Relaxed surfaces of Ni4BiSb3 (P-6m2)

Miller indices refer to the conventional cell with roughly a = 4.0 Å, c = 10.3 Å. A slab's termination, or an adsorbate's site, needn't be the most stable one. Unless it was free, the lattice is the bulk crystal's, which may come from another functional.

A (10-13) slab (8 Bi, 32 Ni and 24 Sb atoms), relaxed in RPBE with the first 26 atoms held:
64
Lattice="8.0916 0 0 2.0229 14.898 0 0 0 24.3919" pbc="T T F"
Ni 2.023 10.961 10.379
Ni 6.069 10.961 10.379
Sb 4.046 12.68 10.443
Sb 8.092 12.68 10.443
Ni 4.046 6.475 10.858
Ni 8.092 6.475 10.858
Sb 4.046 0.445 11.446
Sb 8.092 0.445 11.446
Ni 2.023 2.178 11.524
Ni 6.069 2.178 11.524
Sb 4.046 3.932 11.622
Sb 8.092 3.932 11.622
Ni 2.023 12.785 12.196
Ni 6.069 12.785 12.196
Bi 2.023 6.658 12.688
Bi 6.069 6.658 12.688
Ni 4.046 8.489 12.862
Ni 8.092 8.489 12.862
Sb 2.023 10.208 12.926
Sb 6.069 10.208 12.926
Ni 2.023 4.003 13.341
Ni 6.069 4.003 13.341
Sb 4.046 12.871 13.929
Sb 8.092 12.871 13.929
Ni 2.023 14.604 14.007
Ni 6.069 14.604 14.007
Bi 2.02 11.438 7.603
Bi 6.069 11.441 7.603
Sb 2.021 14.862 7.891
Sb 6.067 14.875 7.921
Ni 4.044 13.228 8.037
Ni 8.09 13.23 8.036
Ni 2.017 8.925 8.632
Ni 6.074 8.927 8.624
Sb 2.196 2.938 8.762
Sb 5.895 2.941 8.758
Sb 2 6.369 9.015
Sb 6.092 6.37 9.031
Ni 4.045 4.649 9.193
Ni 8.09 4.605 9.158
Ni 8.09 2.098 9.578
Ni 2.055 0.36 9.682
Ni 6.034 0.36 9.681
Bi 4.046 9.107 10.213
Bi 8.09 9.112 10.223
Sb 2.017 1.513 14.121
Sb 6.075 1.504 14.106
Ni 4.012 10.319 14.714
Ni 8.127 10.318 14.715
Ni 6.07 8.613 14.866
Ni 2.021 5.936 15.166
Ni 6.071 6.041 15.199
Bi 4.085 4.192 15.436
Bi 8.052 4.188 15.432
Ni 4.054 1.557 15.632
Sb 3.868 7.694 15.566
Sb 8.271 7.694 15.569
Ni 8.084 1.552 15.654
Sb 2.023 10.708 16.448
Ni 4.048 12.393 16.356
Ni 8.09 12.391 16.356
Sb 6.069 10.715 16.51
Sb 2.022 14.03 16.63
Sb 6.07 14.039 16.62

A (10-13) slab (8 Bi, 32 Ni and 24 Sb atoms), relaxed in RPBE with the first 33 atoms held:
64
Lattice="8.0916 0 0 2.0229 14.898 0 0 0 24.3919" pbc="T T F"
Bi 2.02 11.438 6.353
Bi 6.069 11.441 6.353
Sb 2.021 14.862 6.641
Sb 6.067 14.875 6.671
Ni 4.044 13.228 6.787
Ni 8.09 13.23 6.786
Ni 2.017 8.925 7.382
Ni 6.074 8.927 7.374
Sb 2.196 2.938 7.512
Sb 5.895 2.941 7.508
Sb 2 6.369 7.765
Sb 6.092 6.37 7.781
Ni 4.045 4.649 7.943
Ni 8.09 4.605 7.908
Ni 8.09 2.098 8.328
Ni 2.055 0.36 8.432
Ni 6.034 0.36 8.431
Bi 4.046 9.107 8.963
Bi 8.09 9.112 8.973
Ni 2.023 10.961 9.129
Ni 6.069 10.961 9.129
Sb 4.046 12.68 9.193
Sb 8.092 12.68 9.193
Ni 4.046 6.475 9.608
Ni 8.092 6.475 9.608
Sb 4.046 0.445 10.196
Sb 8.092 0.445 10.196
Ni 2.023 2.178 10.274
Ni 6.069 2.178 10.274
Sb 4.046 3.932 10.372
Sb 8.092 3.932 10.372
Ni 2.023 12.785 10.946
Ni 6.069 12.785 10.946
Bi 6.066 6.631 11.358
Bi 2.025 6.683 11.374
Sb 6.069 10.267 11.649
Ni 8.072 8.447 11.737
Ni 4.064 8.45 11.733
Sb 2.022 10.185 11.761
Ni 2.02 3.999 12.154
Ni 6.071 3.994 12.162
Sb 4.05 12.897 12.649
Sb 8.087 12.896 12.65
Ni 2.026 14.56 12.728
Ni 6.066 14.572 12.716
Sb 6.077 1.489 12.843
Sb 2.015 1.501 12.855
Ni 4.031 10.354 13.478
Ni 8.107 10.353 13.479
Ni 6.068 8.633 13.574
Ni 2.02 5.969 13.87
Ni 6.071 6.061 13.902
Bi 4.077 4.206 14.192
Bi 8.059 4.2 14.187
Ni 8.086 1.546 14.379
Ni 4.053 1.557 14.352
Sb 3.889 7.693 14.356
Sb 8.247 7.692 14.36
Ni 4.05 12.425 15.088
Ni 8.088 12.424 15.088
Sb 2.023 10.735 15.19
Sb 6.069 10.734 15.252
Sb 2.022 14.048 15.371
Sb 6.069 14.062 15.351

A (10-13) slab (8 Bi, 32 Ni and 24 Sb atoms), relaxed in RPBE with the first 33 atoms held:
64
Lattice="8.0916 0 0 2.0229 14.898 0 0 0 24.3919" pbc="T T F"
Sb 2.022 14.03 6.512
Sb 6.07 14.039 6.522
Sb 6.069 10.715 6.632
Sb 2.023 10.708 6.693
Ni 4.048 12.393 6.786
Ni 8.09 12.391 6.786
Ni 4.054 1.557 7.51
Ni 8.084 1.552 7.488
Sb 3.868 7.694 7.575
Sb 8.271 7.694 7.573
Bi 4.085 4.192 7.706
Bi 8.052 4.188 7.71
Ni 6.071 6.041 7.943
Ni 2.021 5.936 7.976
Ni 6.07 8.613 8.276
Ni 4.012 10.319 8.428
Ni 8.127 10.318 8.427
Sb 2.017 1.513 9.021
Sb 6.075 1.504 9.036
Ni 2.023 14.604 9.135
Ni 6.069 14.604 9.135
Sb 4.046 12.871 9.213
Sb 8.092 12.871 9.213
Ni 2.023 4.003 9.801
Ni 6.069 4.003 9.801
Sb 2.023 10.208 10.216
Sb 6.069 10.208 10.216
Ni 4.046 8.489 10.279
Ni 8.092 8.489 10.279
Bi 2.023 6.658 10.454
Bi 6.069 6.658 10.454
Ni 2.023 12.785 10.946
Ni 6.069 12.785 10.946
Sb 8.094 3.958 11.444
Sb 4.044 3.916 11.453
Sb 8.091 0.38 11.65
Ni 2.02 2.224 11.69
Ni 6.073 2.228 11.698
Sb 4.047 0.473 11.758
Ni 8.095 6.537 12.287
Ni 4.044 6.551 12.277
Sb 4.043 12.681 12.682
Sb 8.095 12.682 12.681
Ni 2.024 11.031 12.795
Ni 6.068 11.046 12.814
Bi 4.049 9.159 12.93
Bi 8.088 9.16 12.92
Ni 2.039 0.355 13.46
Ni 6.053 0.355 13.461
Ni 8.092 2.095 13.489
Ni 8.09 4.614 13.922
Ni 4.048 4.659 13.876
Sb 2.006 6.384 14.102
Sb 6.088 6.389 14.086
Sb 2.178 2.962 14.371
Sb 5.918 2.966 14.378
Ni 2.017 8.937 14.507
Ni 6.073 8.947 14.522
Ni 4.042 13.226 15.097
Ni 8.095 13.227 15.098
Sb 2.023 14.874 15.24
Sb 6.068 14.873 15.209
Bi 2.021 11.442 15.563
Bi 6.069 11.455 15.574

A (10-13) slab with H added as an adsorbate (8 Bi, 1 H, 32 Ni and 24 Sb atoms), relaxed in RPBE with the first 33 atoms held:
65
Lattice="8.0916 0 0 2.0229 14.898 0 0 0 24.3919" pbc="T T F"
Bi 2.02 11.438 6.353
Bi 6.069 11.441 6.353
Sb 2.021 14.862 6.641
Sb 6.067 14.875 6.671
Ni 4.044 13.228 6.787
Ni 8.09 13.23 6.786
Ni 2.017 8.925 7.382
Ni 6.074 8.927 7.374
Sb 2.196 2.938 7.512
Sb 5.895 2.941 7.508
Sb 2 6.369 7.765
Sb 6.092 6.37 7.781
Ni 4.045 4.649 7.943
Ni 8.09 4.605 7.908
Ni 8.09 2.098 8.328
Ni 2.055 0.36 8.432
Ni 6.034 0.36 8.431
Bi 4.046 9.107 8.963
Bi 8.09 9.112 8.973
Ni 2.023 10.961 9.129
Ni 6.069 10.961 9.129
Sb 4.046 12.68 9.193
Sb 8.092 12.68 9.193
Ni 4.046 6.475 9.608
Ni 8.092 6.475 9.608
Sb 4.046 0.445 10.196
Sb 8.092 0.445 10.196
Ni 2.023 2.178 10.274
Ni 6.069 2.178 10.274
Sb 4.046 3.932 10.372
Sb 8.092 3.932 10.372
Ni 2.023 12.785 10.946
Ni 6.069 12.785 10.946
Bi 6.062 6.625 11.36
Bi 2.025 6.675 11.373
Sb 6.063 10.263 11.649
Ni 4.062 8.447 11.733
Ni 8.066 8.443 11.716
Sb 2.019 10.182 11.755
Ni 2.022 3.981 12.155
Ni 6.067 3.974 12.164
Sb 4.045 12.898 12.642
Sb 8.089 12.891 12.641
Ni 2.02 14.593 12.73
Ni 6.063 14.567 12.712
Sb 6.078 1.473 12.844
Sb 2.002 1.487 12.852
Ni 8.108 10.344 13.474
Ni 4.028 10.359 13.473
Ni 6.07 8.63 13.582
Ni 2.054 5.959 13.869
Ni 6.022 6.057 13.906
Bi 8.062 4.203 14.117
Bi 4.079 4.189 14.198
Ni 4.045 1.542 14.346
Sb 8.254 7.686 14.332
Sb 3.885 7.707 14.363
Ni 8.083 1.519 14.483
Ni 4.047 12.411 15.085
Ni 8.079 12.409 15.084
Sb 2.017 10.697 15.181
Sb 6.067 10.718 15.256
Sb 2.017 13.999 15.347
Sb 6.063 14.044 15.35
H 8.093 2.251 15.801

A (10-13) slab with H added as an adsorbate (8 Bi, 1 H, 32 Ni and 24 Sb atoms), relaxed in RPBE with the first 33 atoms held:
65
Lattice="8.0916 0 0 2.0229 14.898 0 0 0 24.3919" pbc="T T F"
Sb 2.022 14.03 6.512
Sb 6.07 14.039 6.522
Sb 6.069 10.715 6.632
Sb 2.023 10.708 6.693
Ni 4.048 12.393 6.786
Ni 8.09 12.391 6.786
Ni 4.054 1.557 7.51
Ni 8.084 1.552 7.488
Sb 3.868 7.694 7.575
Sb 8.271 7.694 7.573
Bi 4.085 4.192 7.706
Bi 8.052 4.188 7.71
Ni 6.071 6.041 7.943
Ni 2.021 5.936 7.976
Ni 6.07 8.613 8.276
Ni 4.012 10.319 8.428
Ni 8.127 10.318 8.427
Sb 2.017 1.513 9.021
Sb 6.075 1.504 9.036
Ni 2.023 14.604 9.135
Ni 6.069 14.604 9.135
Sb 4.046 12.871 9.213
Sb 8.092 12.871 9.213
Ni 2.023 4.003 9.801
Ni 6.069 4.003 9.801
Sb 2.023 10.208 10.216
Sb 6.069 10.208 10.216
Ni 4.046 8.489 10.279
Ni 8.092 8.489 10.279
Bi 2.023 6.658 10.454
Bi 6.069 6.658 10.454
Ni 2.023 12.785 10.946
Ni 6.069 12.785 10.946
Sb 8.097 3.965 11.435
Sb 4.045 3.935 11.459
Sb 8.097 0.382 11.647
Ni 2.026 2.223 11.68
Ni 6.077 2.228 11.678
Sb 4.055 0.474 11.755
Ni 4.046 6.582 12.279
Ni 8.097 6.586 12.305
Bi 8.094 9.26 12.733
Sb 4.043 12.68 12.673
Sb 8.095 12.692 12.68
Ni 2.062 11.021 12.818
Ni 6.037 11.035 12.842
Bi 4.054 9.102 13.252
Ni 2.045 0.359 13.451
Ni 6.057 0.374 13.457
Ni 8.101 2.096 13.488
Ni 8.092 4.617 13.893
Ni 4.049 4.696 13.882
Sb 1.984 6.403 14.097
Sb 6.11 6.406 14.085
Sb 5.924 2.996 14.349
Sb 2.182 2.99 14.355
Ni 1.591 8.941 14.684
Ni 6.51 8.948 14.692
Ni 4.054 13.23 15.088
Ni 8.107 13.268 15.095
Sb 0.018 0.002 15.229
Sb 4.045 0.004 15.198
H 8.097 8.839 15.346
Bi 1.992 11.484 15.584
Bi 6.123 11.5 15.601

A (10-13) slab with H added as an adsorbate (8 Bi, 1 H, 32 Ni and 24 Sb atoms), relaxed in RPBE with the first 33 atoms held:
65
Lattice="8.0916 0 0 2.0229 14.898 0 0 0 24.3919" pbc="T T F"
Sb 2.022 14.03 6.512
Sb 6.07 14.039 6.522
Sb 6.069 10.715 6.632
Sb 2.023 10.708 6.693
Ni 4.048 12.393 6.786
Ni 8.09 12.391 6.786
Ni 4.054 1.557 7.51
Ni 8.084 1.552 7.488
Sb 3.868 7.694 7.575
Sb 8.271 7.694 7.573
Bi 4.085 4.192 7.706
Bi 8.052 4.188 7.71
Ni 6.071 6.041 7.943
Ni 2.021 5.936 7.976
Ni 6.07 8.613 8.276
Ni 4.012 10.319 8.428
Ni 8.127 10.318 8.427
Sb 2.017 1.513 9.021
Sb 6.075 1.504 9.036
Ni 2.023 14.604 9.135
Ni 6.069 14.604 9.135
Sb 4.046 12.871 9.213
Sb 8.092 12.871 9.213
Ni 2.023 4.003 9.801
Ni 6.069 4.003 9.801
Sb 2.023 10.208 10.216
Sb 6.069 10.208 10.216
Ni 4.046 8.489 10.279
Ni 8.092 8.489 10.279
Bi 2.023 6.658 10.454
Bi 6.069 6.658 10.454
Ni 2.023 12.785 10.946
Ni 6.069 12.785 10.946
Sb 8.098 3.951 11.446
Sb 4.046 3.923 11.455
Sb 8.098 0.379 11.65
Ni 2.026 2.22 11.681
Ni 6.075 2.225 11.684
Sb 4.052 0.471 11.755
Ni 8.099 6.532 12.282
Ni 4.04 6.578 12.288
Sb 4.039 12.676 12.676
Sb 8.087 12.686 12.678
Ni 2.004 11.023 12.79
Ni 6.062 11.04 12.839
Bi 4.053 9.174 12.93
Bi 8.075 9.159 12.907
Ni 2.044 0.351 13.457
Ni 6.059 0.364 13.457
Ni 8.099 2.098 13.492
Ni 8.099 4.615 13.923
Ni 4.046 4.673 13.876
Sb 6.089 6.396 14.049
Sb 1.997 6.387 14.102
Sb 2.188 2.96 14.369
Sb 5.917 2.969 14.367
Ni 2.007 8.938 14.495
Ni 6.048 8.961 14.603
Ni 4.032 13.216 15.095
Ni 8.121 13.238 15.091
Sb 2.033 14.894 15.243
Sb 6.073 14.878 15.189
Bi 2.01 11.44 15.562
Bi 6.065 11.481 15.597
H 5.241 8.606 15.809

A (10-13) slab with S added as an adsorbate (8 Bi, 32 Ni, 1 S and 24 Sb atoms), relaxed in RPBE with the first 33 atoms held:
65
Lattice="8.0916 0 0 2.0229 14.898 0 0 0 24.3919" pbc="T T F"
Sb 2.022 14.03 6.512
Sb 6.07 14.039 6.522
Sb 6.069 10.715 6.632
Sb 2.023 10.708 6.693
Ni 4.048 12.393 6.786
Ni 8.09 12.391 6.786
Ni 4.054 1.557 7.51
Ni 8.084 1.552 7.488
Sb 3.868 7.694 7.575
Sb 8.271 7.694 7.573
Bi 4.085 4.192 7.706
Bi 8.052 4.188 7.71
Ni 6.071 6.041 7.943
Ni 2.021 5.936 7.976
Ni 6.07 8.613 8.276
Ni 4.012 10.319 8.428
Ni 8.127 10.318 8.427
Sb 2.017 1.513 9.021
Sb 6.075 1.504 9.036
Ni 2.023 14.604 9.135
Ni 6.069 14.604 9.135
Sb 4.046 12.871 9.213
Sb 8.092 12.871 9.213
Ni 2.023 4.003 9.801
Ni 6.069 4.003 9.801
Sb 2.023 10.208 10.216
Sb 6.069 10.208 10.216
Ni 4.046 8.489 10.279
Ni 8.092 8.489 10.279
Bi 2.023 6.658 10.454
Bi 6.069 6.658 10.454
Ni 2.023 12.785 10.946
Ni 6.069 12.785 10.946
Sb 8.094 3.971 11.437
Sb 4.045 3.924 11.453
Sb 8.099 0.387 11.642
Sb 4.053 0.473 11.746
Ni 2.022 2.229 11.67
Ni 6.077 2.228 11.677
Ni 4.048 6.558 12.256
Ni 8.093 6.581 12.281
Sb 4.046 12.678 12.686
Sb 8.096 12.692 12.677
Bi 8.095 9.228 12.805
Ni 2.052 11.028 12.835
Ni 6.054 11.049 12.877
Bi 4.063 9.12 13.162
Ni 2.046 0.379 13.432
Ni 6.06 0.378 13.446
Ni 8.098 2.099 13.494
Ni 8.097 4.63 13.9
Ni 4.051 4.679 13.876
Sb 2 6.393 14.028
Sb 6.097 6.393 14.028
Sb 2.185 2.981 14.347
Sb 5.927 2.993 14.359
Ni 1.771 8.946 14.703
Ni 6.341 8.947 14.719
Ni 4.06 13.29 15.08
Ni 8.106 13.271 15.088
Sb 0.01 0.025 15.224
Sb 4.057 0.042 15.186
Bi 1.996 11.529 15.605
Bi 6.125 11.545 15.642
S 8.107 8.802 16.003

A (10-13) slab with S added as an adsorbate (8 Bi, 32 Ni, 1 S and 24 Sb atoms), relaxed in RPBE with the first 33 atoms held:
65
Lattice="8.0916 0 0 2.0229 14.898 0 0 0 24.3919" pbc="T T F"
Bi 2.02 11.438 6.353
Bi 6.069 11.441 6.353
Sb 2.021 14.862 6.641
Sb 6.067 14.875 6.671
Ni 4.044 13.228 6.787
Ni 8.09 13.23 6.786
Ni 2.017 8.925 7.382
Ni 6.074 8.927 7.374
Sb 2.196 2.938 7.512
Sb 5.895 2.941 7.508
Sb 2 6.369 7.765
Sb 6.092 6.37 7.781
Ni 4.045 4.649 7.943
Ni 8.09 4.605 7.908
Ni 8.09 2.098 8.328
Ni 2.055 0.36 8.432
Ni 6.034 0.36 8.431
Bi 4.046 9.107 8.963
Bi 8.09 9.112 8.973
Ni 2.023 10.961 9.129
Ni 6.069 10.961 9.129
Sb 4.046 12.68 9.193
Sb 8.092 12.68 9.193
Ni 4.046 6.475 9.608
Ni 8.092 6.475 9.608
Sb 4.046 0.445 10.196
Sb 8.092 0.445 10.196
Ni 2.023 2.178 10.274
Ni 6.069 2.178 10.274
Sb 4.046 3.932 10.372
Sb 8.092 3.932 10.372
Ni 2.023 12.785 10.946
Ni 6.069 12.785 10.946
Bi 6.064 6.609 11.348
Bi 2.025 6.658 11.382
Sb 6.066 10.258 11.637
Ni 4.061 8.437 11.702
Ni 8.07 8.429 11.7
Sb 2.017 10.18 11.745
Ni 2.017 3.973 12.146
Ni 6.072 3.951 12.152
Sb 8.086 12.891 12.645
Sb 6.065 1.412 12.724
Sb 4.048 12.885 12.651
Ni 2.06 14.58 12.763
Ni 6.019 14.592 12.751
Sb 2.007 1.524 13.072
Ni 4.021 10.326 13.46
Ni 8.106 10.316 13.456
Ni 6.064 8.622 13.562
Ni 2.016 5.947 13.878
Ni 6.07 6.055 13.887
Bi 4.105 4.178 14.111
Bi 8.03 4.173 14.122
Sb 3.883 7.672 14.311
Sb 8.244 7.672 14.319
Ni 4.336 1.467 14.578
Ni 7.781 1.461 14.594
Ni 4.034 12.339 15.084
Ni 8.079 12.337 15.075
Sb 2.01 10.618 15.175
Sb 6.062 10.645 15.255
Sb 1.991 13.91 15.382
Sb 6.076 13.923 15.366
S 6.053 1.991 15.844
